Relaxed structures: Al0.25Ga0.75As/GaAs0.5625Sb0.4375 on GaAs(001)

Each layer is strained to the substrate's lattice, and an alloy is one quasirandom cell.

A superlattice of the two layers (Al7As39Ga41Sb9), relaxed in r2SCAN:
96
Lattice="7.9917 0 0 0 7.9917 0 0 0 35.0504" pbc="T T T"
Al 7.988 0.004 0.619
Ga 0.015 3.992 0.649
Ga 4.002 0.075 0.686
Ga 3.975 3.928 0.719
As 1.978 0.013 2.077
As 6.012 0.016 2.083
As 1.977 3.983 2.123
As 6.006 3.983 2.088
Al 1.981 1.987 3.528
Ga 6.011 1.999 3.53
Al 1.998 6.004 3.503
Ga 5.991 5.996 3.5
As 3.995 1.997 4.93
As 3.995 5.997 4.926
As 7.99 5.998 4.928
As 0.002 1.995 4.962
Ga 3.999 3.999 6.353
Ga 7.989 4.005 6.364
Ga 4 7.991 6.358
Ga 7.987 7.984 6.367
As 1.999 0.001 7.782
As 2.001 3.998 7.78
As 5.991 3.998 7.783
As 5.992 7.99 7.784
Al 1.997 2 9.201
Ga 5.993 1.997 9.204
Ga 1.998 5.994 9.202
Ga 5.993 5.995 9.203
As 0 1.992 10.624
As 3.995 1.995 10.623
As 3.998 5.998 10.621
As 7.989 6.001 10.626
Ga 4.006 4 12.034
Ga 7.983 3.997 12.037
Al 0.002 0.001 12.057
Ga 3.998 7.989 12.052
As 2.002 3.999 13.437
As 5.991 4.001 13.472
As 2 7.988 13.483
As 5.994 7.986 13.479
Al 2.013 2.022 14.865
Ga 5.982 2 14.892
Al 1.999 5.968 14.88
Ga 5.992 5.992 14.914
As 0.015 2.022 16.273
As 3.985 2.02 16.319
As 0.014 5.971 16.318
As 3.981 5.968 16.322
Ga 0.066 0.024 17.668
Ga 3.921 7.989 17.702
Ga 4.007 3.995 17.792
Ga 7.982 3.971 17.761
As 1.979 0.019 19.167
Sb 6.006 0.004 19.23
As 1.985 3.98 19.181
As 6.011 3.968 19.237
Ga 1.992 2 20.633
Ga 1.942 5.996 20.56
Ga 6.092 5.893 20.722
Ga 5.993 2.07 20.786
As 0.051 2.011 22.134
As 3.939 2.016 22.14
As 0.076 5.978 22.131
Sb 3.96 5.983 22.186
Ga 0.077 0.001 23.553
Ga 0.097 3.994 23.569
Ga 3.9 0.12 23.671
Ga 3.886 3.882 23.69
As 1.953 0.038 25.133
As 1.953 3.958 25.136
Sb 6.022 0.045 25.159
Sb 6.024 3.958 25.159
Ga 1.989 5.981 26.505
Ga 1.913 2.012 26.622
Ga 5.981 5.999 26.723
Ga 6.117 1.999 26.842
As 0.085 2.026 28.249
Sb 0.057 5.983 28.238
Sb 3.951 2.012 28.255
Sb 3.92 5.97 28.251
Ga 0.114 0.111 29.726
Ga 0.034 3.902 29.812
Ga 3.865 7.988 29.849
Ga 3.978 3.989 29.929
As 1.946 0.038 31.327
Sb 6.025 0.023 31.265
As 6.037 3.944 31.28
As 1.965 3.962 31.322
Ga 6.12 5.891 32.734
Ga 1.888 5.99 32.69
Ga 1.991 2.007 32.809
Ga 5.992 2.068 32.856
Sb 3.994 5.979 34.202
As 0.006 2.013 34.26
As 3.982 2.019 34.265
As 0.016 5.978 34.255
